Relaxed structures: I4/mcm Mo5Ge3(101) on P42/mnm ZnF2(101)

1 cell of Mo5Ge3(101) on 2 of ZnF2(101), with [11-1] along [1-1-1]; the film is strained by +2.4% and −4.7% in the plane and +1.4% along its normal. The learned potential PET-MAD placed the film on the substrate, for up to three pairs of terminations. DFT then relaxed up to 6 Å on each side of the interface, with the rest of the substrate held and the rest of the film rigid, and the same atoms of each slab alone.

The interface (56 F, 18 Ge, 30 Mo and 28 Zn atoms), relaxed in r2SCAN+rVV10:
132
Lattice="4.683 5.6338 0 -4.683 5.6338 0 0 0 44.8" pbc="T T F"
F 1.398 3.614 6.779
F -3.743 6.431 6.781
F 0.94 6.431 6.781
F 1.398 9.248 6.779
Zn 0.143 4.866 7.568
Zn -2.488 7.685 7.565
Zn 2.195 7.685 7.565
Zn 0.143 10.5 7.568
F -0.928 3.182 8.238
F -1.415 6.003 8.238
F 3.268 6.003 8.238
F -0.928 8.816 8.238
F 1.424 1.882 9.41
F -3.766 4.696 9.41
F 0.917 4.696 9.41
F 1.424 7.516 9.41
Zn -0.036 3.054 10.106
Zn -2.308 5.872 10.105
Zn 2.375 5.872 10.105
Zn -0.036 8.688 10.106
F -0.918 1.421 10.9
F -1.424 4.24 10.899
F 3.259 4.24 10.899
F -0.918 7.055 10.9
F 0.923 2.969 11.93
F -3.265 5.786 11.93
F 1.418 5.786 11.93
F 0.923 8.603 11.93
Zn 0 1.331 12.718
Zn -2.341 4.148 12.718
Zn 2.341 4.148 12.718
Zn 0 6.965 12.718
F -1.418 2.51 13.507
F -0.923 5.327 13.507
F 3.759 5.327 13.507
F -1.418 8.143 13.507
F 0.923 1.228 14.533
F -3.265 4.045 14.533
F 1.418 4.045 14.533
F 0.923 6.862 14.533
Zn 0 5.224 15.322
Zn -2.341 8.04 15.322
Zn 2.341 8.04 15.322
Zn 0 10.857 15.322
F -0.923 3.585 16.11
F -1.418 6.402 16.11
F 3.265 6.402 16.11
F -0.923 9.219 16.11
F 1.418 2.304 17.137
F -3.76 5.121 17.137
F 0.923 5.121 17.137
F 1.418 7.938 17.137
Zn 0 3.482 17.925
Zn -2.341 6.299 17.925
Zn 2.342 6.299 17.925
Zn 0 9.116 17.925
F -0.924 1.844 18.713
F -1.418 4.661 18.713
F 3.265 4.661 18.713
F -0.923 7.478 18.713
F -3.238 6.21 19.741
F 0.897 3.397 19.767
F 1.449 6.217 19.76
F 0.881 9.055 19.758
Zn -0.026 1.738 20.512
Zn 2.363 4.522 20.517
Zn -2.308 4.551 20.526
Zn 0.025 7.414 20.549
F -0.853 5.74 21.243
F 3.854 5.651 21.21
F -1.537 2.826 21.25
F -1.467 8.491 21.388
F 0.894 1.581 22.319
F -3.193 4.517 22.367
F 1.663 4.605 22.401
F 0.91 7.369 22.436
Zn 0.085 5.655 23.046
Zn -0.022 11.174 23.036
Zn 2.219 2.759 23.205
Zn -2.271 2.9 23.248
F -0.562 3.914 23.428
F 3.221 6.693 23.747
F -1.363 6.726 23.92
F -0.873 9.621 23.921
Ge 0.93 2.238 25.485
Ge -2.322 3.838 25.652
Mo 2.624 4.089 25.739
Mo 3.275 6.976 25.905
Ge 0.887 6.083 26.089
Mo -1.621 6.488 26.108
Mo -4.206 5.468 26.69
Mo -0.028 3.92 27.32
Ge -0.477 8.701 27.312
Mo 2.55 5.132 27.97
Mo 1.858 8.123 28.008
Ge -2.145 5.011 28.078
Mo -2.753 7.778 28.105
Ge -0.496 1.607 28.457
Mo 0 6.499 28.688
Mo 0.389 10.658 29.56
Ge 0.959 4.266 29.866
Mo -1.399 3.638 30.216
Ge -2.106 6.29 30.251
Mo 2.561 6.281 30.277
Mo -1.427 8.935 30.314
Ge 0.959 8.308 30.637
Mo 0.414 1.936 31.015
Mo 0.036 6.086 31.748
Ge 4.174 5.346 32.12
Mo -2.786 4.77 32.402
Ge -2.115 7.393 32.501
Mo 2.571 7.396 32.499
Mo 1.89 4.379 32.596
Ge -0.529 3.817 32.896
Mo 0.039 8.659 33.24
Mo 0.436 1.641 33.894
Ge 0.963 6.467 34.322
Mo -1.451 5.935 34.605
Mo 3.253 5.504 34.85
Ge -2.129 8.619 34.772
Mo -2.058 2.884 34.864
Ge -3.705 4.922 34.897
Mo 0.401 4.156 35.566
Mo 0.026 8.42 36.135
Mo -2.983 7.083 36.62
Mo -2.197 4.364 36.942
Mo 1.841 6.358 36.863
Ge -0.781 2.188 37.16
Mo -0.164 10.955 37.217
Ge -0.696 6.396 37.528
Ge 2.851 3.546 37.796
Mo 0.491 4.25 38.001

The strained slab of I4/mcm Mo5Ge3(101) alone (18 Ge and 30 Mo atoms), relaxed in r2SCAN+rVV10:
48
Lattice="4.683 5.6338 0 -4.683 5.6338 0 0 0 25.6" pbc="T T F"
Ge 0.882 2.079 6.41
Ge -2.232 3.882 6.717
Mo 2.437 4.088 6.972
Ge 0.824 6.227 7.022
Mo 3.233 7.053 7.098
Mo -1.666 6.592 7.284
Mo -4.194 5.466 7.776
Mo 0.078 3.989 8.285
Ge -0.477 8.754 8.439
Ge -2.118 4.97 9.145
Mo 2.523 5.159 9.071
Mo 1.847 8.118 9.097
Mo -2.749 7.772 9.24
Ge -0.485 1.646 9.547
Mo 0.006 6.488 9.797
Mo 0.399 10.664 10.628
Ge 0.966 4.284 10.984
Mo -1.397 3.658 11.321
Ge -2.106 6.291 11.342
Mo 2.564 6.312 11.37
Mo -1.421 8.946 11.398
Ge 0.961 8.335 11.742
Mo 0.413 1.957 12.108
Mo 0.035 6.107 12.841
Ge 4.173 5.367 13.212
Mo -2.787 4.791 13.495
Ge -2.116 7.414 13.594
Mo 2.57 7.416 13.592
Mo 1.889 4.399 13.689
Ge -0.53 3.837 13.989
Mo 0.038 8.68 14.333
Mo 0.434 1.662 14.987
Ge 0.962 6.488 15.415
Mo -1.453 5.956 15.698
Mo 3.251 5.525 15.943
Ge -2.131 8.64 15.865
Mo -2.059 2.905 15.957
Ge -3.706 4.943 15.99
Mo 0.4 4.176 16.659
Mo 0.024 8.441 17.227
Mo -2.984 7.104 17.713
Mo -2.199 4.385 18.035
Mo 1.84 6.379 17.956
Ge -0.782 2.209 18.253
Mo -0.166 10.976 18.31
Ge -0.697 6.417 18.621
Ge 2.849 3.567 18.889
Mo 0.49 4.271 19.094

The interface (56 F, 18 Ge, 30 Mo and 28 Zn atoms), relaxed in r2SCAN+rVV10:
132
Lattice="4.683 5.6338 0 -4.683 5.6338 0 0 0 44.8" pbc="T T F"
F 1.398 3.614 7.059
F -3.743 6.431 7.061
F 0.94 6.431 7.061
F 1.398 9.248 7.059
Zn 0.143 4.866 7.848
Zn -2.488 7.685 7.845
Zn 2.195 7.685 7.845
Zn 0.143 10.5 7.848
F -0.928 3.182 8.518
F -1.415 6.003 8.518
F 3.268 6.003 8.518
F -0.928 8.816 8.518
F 1.424 1.882 9.69
F -3.766 4.696 9.69
F 0.917 4.696 9.69
F 1.424 7.516 9.69
Zn -0.036 3.054 10.386
Zn -2.308 5.872 10.385
Zn 2.375 5.872 10.385
Zn -0.036 8.688 10.386
F -0.918 1.421 11.18
F -1.424 4.24 11.179
F 3.259 4.24 11.179
F -0.918 7.055 11.18
F 0.923 2.969 12.21
F -3.265 5.786 12.21
F 1.418 5.786 12.21
F 0.923 8.603 12.21
Zn 0 1.331 12.998
Zn -2.341 4.148 12.998
Zn 2.341 4.148 12.998
Zn 0 6.965 12.998
F -1.418 2.51 13.787
F -0.923 5.327 13.787
F 3.759 5.327 13.787
F -1.418 8.143 13.787
F 0.923 1.228 14.813
F -3.265 4.045 14.813
F 1.418 4.045 14.813
F 0.923 6.862 14.813
Zn 0 5.224 15.602
Zn -2.341 8.04 15.602
Zn 2.341 8.04 15.602
Zn 0 10.857 15.602
F -0.923 3.585 16.39
F -1.418 6.402 16.39
F 3.265 6.402 16.39
F -0.923 9.219 16.39
F 1.418 2.304 17.417
F -3.76 5.121 17.417
F 0.923 5.121 17.417
F 1.418 7.938 17.417
Zn 0 3.482 18.205
Zn -2.341 6.299 18.205
Zn 2.342 6.299 18.205
Zn 0 9.116 18.205
F -0.924 1.844 18.993
F -1.418 4.661 18.993
F 3.265 4.661 18.993
F -0.923 7.478 18.993
F 0.955 3.422 19.989
F -3.244 6.188 20.04
F 1.433 6.218 20.038
F 0.881 9.043 20.057
Zn 0.024 1.807 20.783
Zn -2.281 4.482 20.8
Zn 2.364 4.551 20.813
Zn -0.011 7.405 20.814
F -0.859 5.727 21.527
F 3.784 5.765 21.525
F -1.338 2.958 21.569
F -1.486 8.524 21.621
F 1.003 1.707 22.595
F -3.03 4.628 22.701
F 1.509 4.566 22.708
F 0.877 7.292 22.684
Zn 0.064 0.078 23.223
Zn -0.065 5.525 23.308
Zn 2.346 2.86 23.598
F -0.546 9.577 23.791
Zn 1.368 8.728 23.949
F -1.365 6.689 24.188
F -0.634 3.9 24.401
F -0.874 1.196 24.504
Mo 0.411 2.591 25.809
Ge 2.647 3.826 26.105
Ge 1.065 7.502 26.093
Mo -1.929 3.761 26.232
Mo -1.338 6.868 26.409
Ge -3.607 5.712 26.472
Mo 3.337 6.413 26.697
Mo 0.541 5.112 27.165
Mo 0.107 9.301 27.857
Ge -0.451 2.907 28.209
Mo -2.059 4.925 28.475
Mo -2.729 7.912 28.489
Ge 2.642 4.828 28.58
Mo 1.961 7.558 28.727
Ge -0.443 6.972 28.972
Mo 0.128 0.591 29.279
Mo 0.502 4.789 30.106
Ge 1.06 9.648 30.39
Mo -2.038 6.046 30.813
Ge 2.676 6.054 30.795
Mo -1.313 9.047 30.756
Mo -1.33 3.085 30.895
Ge 1.055 2.45 31.182
Mo 0.506 7.349 31.555
Mo 0.128 0.231 32.288
Ge -0.417 5.125 32.659
Mo 1.989 4.549 32.942
Mo -2.02 7.175 33.039
Ge 2.66 7.172 33.041
Mo -2.711 4.149 33.087
Ge -0.428 9.229 33.443
Mo 0.138 2.801 33.803
Mo 0.524 7.055 34.483
Ge -3.618 6.244 34.872
Mo 3.342 5.703 35.101
Ge -2.03 2.787 35.262
Ge 1.084 4.692 35.447
Mo -1.325 5.306 35.391
Mo -1.973 8.274 35.376
Mo 0.51 9.583 36.073
Mo 0.053 2.574 36.733
Mo 1.948 6.844 37.118
Mo -2.576 6.319 37.379
Mo 2.501 3.965 37.458
Mo -0.033 5.129 37.731
Ge -0.433 7.706 37.669
Ge 4.237 5.842 37.753
Ge -2.18 3.703 37.883

The strained slab of I4/mcm Mo5Ge3(101) alone (18 Ge and 30 Mo atoms), relaxed in r2SCAN+rVV10:
48
Lattice="4.683 5.6338 0 -4.683 5.6338 0 0 0 25.6" pbc="T T F"
Mo 0.52 2.622 6.915
Ge 2.745 3.921 6.912
Ge -3.648 5.657 6.928
Ge 1.024 7.526 6.919
Mo -1.892 3.737 7.175
Mo -1.48 6.96 7.366
Mo 3.334 6.489 7.584
Mo 0.575 5.141 7.983
Mo 0.13 9.464 8.711
Ge -0.475 3.039 9.238
Mo -2.132 5.073 9.277
Mo 1.952 2.394 9.354
Ge 2.644 4.922 9.462
Mo 1.97 7.61 9.594
Ge -0.44 7.071 9.816
Mo 0.127 0.668 10.235
Mo 0.495 4.892 10.985
Ge 1.077 9.731 11.25
Ge 2.66 6.149 11.685
Mo -2.042 6.155 11.679
Mo -1.306 9.161 11.65
Mo -1.337 3.18 11.82
Ge 1.046 2.562 12.071
Mo 0.497 7.461 12.443
Mo 0.119 0.343 13.176
Ge -0.426 5.237 13.548
Mo 1.98 4.661 13.831
Mo -2.029 7.287 13.928
Ge 2.651 7.285 13.93
Mo -2.72 4.261 13.975
Ge -0.437 9.341 14.332
Mo 0.129 2.913 14.692
Mo 0.515 7.168 15.371
Ge -3.627 6.357 15.76
Mo 3.333 5.815 15.989
Ge -2.039 2.899 16.151
Ge 1.075 4.805 16.336
Mo -1.334 5.418 16.28
Mo -1.982 8.386 16.265
Mo 0.501 9.695 16.962
Mo 0.044 2.686 17.621
Mo 1.939 6.956 18.007
Mo 2.491 4.077 18.346
Mo -2.585 6.432 18.268
Mo -0.042 5.241 18.619
Ge 4.228 5.954 18.642
Ge -0.442 7.819 18.558
Ge -2.189 3.816 18.771

The interface (56 F, 18 Ge, 30 Mo and 28 Zn atoms), relaxed in r2SCAN+rVV10:
132
Lattice="4.683 5.6338 0 -4.683 5.6338 0 0 0 44.8" pbc="T T F"
F 1.398 3.614 6.799
F -3.743 6.431 6.8
F 0.94 6.431 6.8
F 1.398 9.248 6.799
Zn 0.143 4.866 7.588
Zn -2.488 7.685 7.585
Zn 2.195 7.685 7.585
Zn 0.143 10.5 7.588
F -0.928 3.182 8.258
F -1.415 6.003 8.258
F 3.268 6.003 8.258
F -0.928 8.816 8.258
F 1.424 1.882 9.429
F -3.766 4.696 9.43
F 0.917 4.696 9.43
F 1.424 7.516 9.429
Zn -0.036 3.054 10.126
Zn -2.308 5.872 10.124
Zn 2.375 5.872 10.124
Zn -0.036 8.688 10.126
F -0.918 1.421 10.919
F -1.424 4.24 10.918
F 3.259 4.24 10.918
F -0.918 7.055 10.919
F 0.923 2.969 11.949
F -3.265 5.786 11.949
F 1.418 5.786 11.949
F 0.923 8.603 11.949
Zn 0 1.331 12.738
Zn -2.341 4.148 12.738
Zn 2.341 4.148 12.738
Zn 0 6.965 12.738
F -1.418 2.51 13.526
F -0.923 5.327 13.526
F 3.759 5.327 13.526
F -1.418 8.143 13.526
F 0.923 1.228 14.553
F -3.265 4.045 14.553
F 1.418 4.045 14.553
F 0.923 6.862 14.553
Zn 0 5.224 15.341
Zn -2.341 8.04 15.341
Zn 2.341 8.04 15.341
Zn 0 10.857 15.341
F -0.923 3.585 16.129
F -1.418 6.402 16.129
F 3.265 6.402 16.129
F -0.923 9.219 16.129
F 1.418 2.304 17.156
F -3.76 5.121 17.156
F 0.923 5.121 17.156
F 1.418 7.938 17.156
Zn 0 3.482 17.945
Zn -2.341 6.299 17.945
Zn 2.342 6.299 17.945
Zn 0 9.116 17.945
F -0.924 1.844 18.733
F -1.418 4.661 18.733
F 3.265 4.661 18.733
F -0.923 7.478 18.733
F 0.909 3.433 19.789
F -3.22 6.189 19.753
F 1.436 6.225 19.822
F 0.873 9.026 19.782
Zn 0.043 1.764 20.509
Zn -2.291 4.496 20.494
Zn 2.385 4.546 20.604
Zn -0.048 7.401 20.579
F -1.572 2.724 21.21
F 3.898 5.705 21.25
F -0.876 5.707 21.303
F -1.41 8.577 21.46
F 1.103 1.689 22.261
F -3.062 4.441 22.339
F 1.59 4.668 22.487
F 0.756 7.293 22.581
Zn -4.426 5.693 22.948
Zn 2.292 8.34 23.124
Zn -0.096 5.57 23.151
F -0.633 3.661 23.377
Zn 2.225 2.951 23.545
F 3.608 6.871 23.811
F -0.447 9.707 23.763
F -1.688 5.89 24.24
Mo -0.173 2.73 25.223
Mo -0.199 9.585 25.814
Ge 0.81 4.99 25.938
Ge 2.089 8.423 26.009
Mo 2.23 2.903 26.295
Mo -1.645 5.372 26.38
Ge -3.925 6.351 26.504
Mo 3.01 5.853 26.732
Mo 0.059 7.141 27.188
Mo -0.331 2.976 27.796
Ge -0.921 9.313 28.347
Mo -3.19 4.336 28.41
Mo -2.501 7.302 28.549
Ge 2.187 7.415 28.585
Mo 1.499 4.715 28.701
Ge -0.9 5.249 29.011
Mo -0.33 0.414 29.301
Mo 0.046 7.459 30.139
Ge 0.601 2.603 30.423
Mo -1.803 3.178 30.731
Mo -2.481 6.195 30.831
Ge 2.198 6.193 30.827
Mo 2.873 3.572 30.933
Ge 0.596 9.782 31.214
Mo 0.048 4.882 31.587
Mo -0.33 0.733 32.32
Ge -0.875 7.107 32.691
Mo -2.481 5.07 33.037
Mo 1.515 7.689 32.999
Mo 1.517 2.441 33.121
Ge 2.2 5.055 33.055
Ge -0.874 3.026 33.433
Mo -0.316 9.413 33.833
Mo 0.07 5.217 34.542
Ge -4.094 6.022 34.858
Mo 2.871 6.554 35.146
Ge 2.182 3.793 35.247
Mo -2.437 3.94 35.295
Mo -1.808 6.922 35.363
Ge 0.58 7.513 35.794
Mo 0.032 2.694 36.128
Mo -0.39 9.804 36.624
Mo 1.673 5.363 37.102
Ge -0.8 4.908 37.332
Mo -3.15 5.872 37.327
Mo 2.257 8.473 37.423
Ge 2.28 2.747 37.718
Ge 3.798 6.48 37.898

The strained slab of I4/mcm Mo5Ge3(101) alone (18 Ge and 30 Mo atoms), relaxed in r2SCAN+rVV10:
48
Lattice="4.683 5.6338 0 -4.683 5.6338 0 0 0 25.6" pbc="T T F"
Ge 1.635 7.589 6.374
Mo -0.8 2.999 6.632
Ge 0.791 1.02 7.138
Ge 0.727 4.992 7.075
Mo 0.503 9.684 7.26
Mo 2.355 3.016 7.514
Mo -1.865 5.148 7.699
Mo 3.07 5.849 7.756
Mo 0.069 7.162 8.392
Mo -0.298 2.867 8.998
Ge -0.853 9.346 9.497
Mo -2.5 7.306 9.645
Ge 2.233 7.367 9.676
Mo -3.133 4.272 9.81
Mo 1.59 4.73 9.887
Ge -0.828 5.233 10.182
Mo -0.265 0.387 10.529
Mo 0.092 7.428 11.344
Ge 0.668 2.578 11.609
Mo -1.742 3.146 11.919
Mo -2.421 6.164 12.019
Ge 2.258 6.162 12.015
Mo 2.934 3.54 12.121
Ge 0.657 9.75 12.402
Mo 0.108 4.851 12.775
Mo -0.27 0.701 13.508
Ge -0.815 7.075 13.879
Mo -2.421 5.039 14.225
Ge 2.26 5.023 14.243
Mo 1.576 7.657 14.187
Mo 1.578 2.409 14.309
Ge -0.814 2.994 14.621
Mo -0.256 9.382 15.021
Mo 0.131 5.186 15.73
Ge -4.034 5.99 16.046
Mo 2.931 6.523 16.334
Ge 2.242 3.762 16.436
Mo -2.377 3.909 16.483
Mo -1.748 6.89 16.551
Ge 0.64 7.481 16.982
Mo 0.093 2.663 17.316
Mo -0.33 9.772 17.812
Mo 1.733 5.331 18.291
Ge -0.739 4.877 18.52
Mo -3.09 5.841 18.515
Mo 2.317 8.441 18.611
Ge -2.343 8.35 18.906
Ge 3.858 6.449 19.086
